Relaxed crystal structures

La7Ir3 (P63mc), relaxed in r2SCAN:
{"group": "P6_3mc", "cell": {"a": 10.156, "c": 6.619}, "sites": [["La", "2b", "1/3", "2/3", 0], ["La", "6c", 0.1257, 0.8743, 0.246], ["La", "6c", 0.463, 0.537, 0.5488], ["Ir", "6c", 0.187, 0.813, 0.7822]]}

ThIrGa (P-62m), relaxed in PBEsol:
{"group": "P-62m", "cell": {"a": 7.139, "c": 4.078}, "sites": [["Th", "3f", 0.4157, 0, 0], ["Ir", "1a", 0, 0, 0], ["Ir", "2d", "1/3", "2/3", 0.5], ["Ga", "3g", 0.7653, 0, 0.5]]}

Pr2Ir3Ge5 (Ibam), relaxed in r2SCAN:
{"group": "Ibam", "cell": {"a": 10.222, "b": 11.949, "c": 6.114}, "sites": [["Pr", "8j", 0.2296, 0.3682, 0], ["Ir", "4a", 0, 0, 0.25], ["Ir", "8j", 0.1102, 0.6405, 0], ["Ge", "4b", 0.5, 0, 0.25], ["Ge", "8g", 0, 0.2267, 0.25], ["Ge", "8j", 0.158, 0.1011, 0]]}
